Relaxed crystal structures

Cr3SnS8 (R-3m), relaxed in r2SCAN:
{"group": "R-3m", "cell": {"a": 6.748, "c": 18.165}, "sites": [["Cr", "9d", 0.5, 0, 0.5], ["Sn", "3a", 0, 0, 0], ["S", "6c", 0, 0, 0.2406], ["S", "18h", 0.1675, 0.8325, 0.5753]]}

Li3CuS8 (R-3), relaxed in r2SCAN:
{"group": "R-3", "cell": {"a": 8.345, "c": 10.424}, "sites": [["Cu", "3a", 0, 0, 0], ["Li", "9e", 0.5, 0, 0], ["S", "6c", 0, 0, 0.4043], ["S", "18f", 0.2199, 0.9621, 0.8694]]}

Li3CuS8 (C2/m), relaxed in r2SCAN:
{"group": "C2/m", "cell": {"a": 12.661, "b": 6.653, "c": 4.941, "beta": 89.36}, "sites": [["Cu", "2a", 0, 0, 0], ["Li", "2b", 0, 0.5, 0], ["Li", "4f", 0.25, 0.25, 0.5], ["S", "4i", 0.1958, 0, 0.1423], ["S", "4i", 0.6931, 0, 0.1454], ["S", "8j", 0.9505, 0.2303, 0.3435]]}

Li3NiS8 (R-3), relaxed in r2SCAN:
{"group": "R-3", "cell": {"a": 8.213, "c": 10.275}, "sites": [["Ni", "3a", 0, 0, 0], ["Li", "9e", 0.5, 0, 0], ["S", "6c", 0, 0, 0.4029], ["S", "18f", 0.2186, 0.9649, 0.8727]]}

Li3CuS8 (P21/c), relaxed in r2SCAN:
{"group": "P2_1/n", "cell": {"a": 11.997, "b": 5.951, "c": 5.958, "beta": 89.88}, "sites": [["Cu", "2a", 0, 0, 0], ["Li", "2b", 0.5, 0, 0], ["Li", "4e", 0.2493, 0.5014, 0.0019], ["S", "4e", 0.2098, 0.4069, 0.4057], ["S", "4e", 0.685, 0.412, 0.4077], ["S", "4e", 0.0459, 0.6077, 0.9077], ["S", "4e", 0.5465, 0.5912, 0.8926]]}

Li3MgS8 (R-3), relaxed in r2SCAN:
{"group": "R-3", "cell": {"a": 8.694, "c": 10.283}, "sites": [["Mg", "3a", 0, 0, 0], ["Li", "9e", 0.5, 0, 0], ["S", "6c", 0, 0, 0.4044], ["S", "18f", 0.2327, 0.9613, 0.8648]]}

Li3CuS8 (Pc), relaxed in r2SCAN:
{"group": "Pc", "cell": {"a": 6.119, "b": 6.04, "c": 11.457, "beta": 86.07}, "sites": [["Cu", "2a", 0.005, 0.8996, 0.375], ["Li", "2a", 0.5146, 0.3815, 0.3781], ["Li", "2a", 0.4991, 0.8679, 0.1391], ["Li", "2a", 0.9838, 0.3974, 0.1151], ["S", "2a", 0.0786, 0.7961, 0.167], ["S", "2a", 0.3738, 0.2583, 0.1203], ["S", "2a", 0.625, 0.7898, 0.3485], ["S", "2a", 0.9193, 0.2737, 0.3298], ["S", "2a", 0.3849, 0.9563, 0.4332], ["S", "2a", 0.1111, 0.5007, 0.4044], ["S", "2a", 0.8887, 0.9988, 0.0753], ["S", "2a", 0.5993, 0.4817, 0.0741]]}

Li3CuS8 (P21212), relaxed in r2SCAN:
{"group": "P2_12_12", "cell": {"a": 5.004, "b": 6.209, "c": 13.269}, "sites": [["Cu", "2a", 0, 0, 0.1901], ["Li", "2a", 0, 0, 0.4468], ["Li", "2a", 0, 0, 0.6832], ["Li", "2a", 0, 0, 0.9327], ["S", "4c", 0.3419, 0.9001, 0.07], ["S", "4c", 0.3425, 0.9015, 0.3091], ["S", "4c", 0.3602, 0.8864, 0.5675], ["S", "4c", 0.36, 0.8871, 0.8052]]}
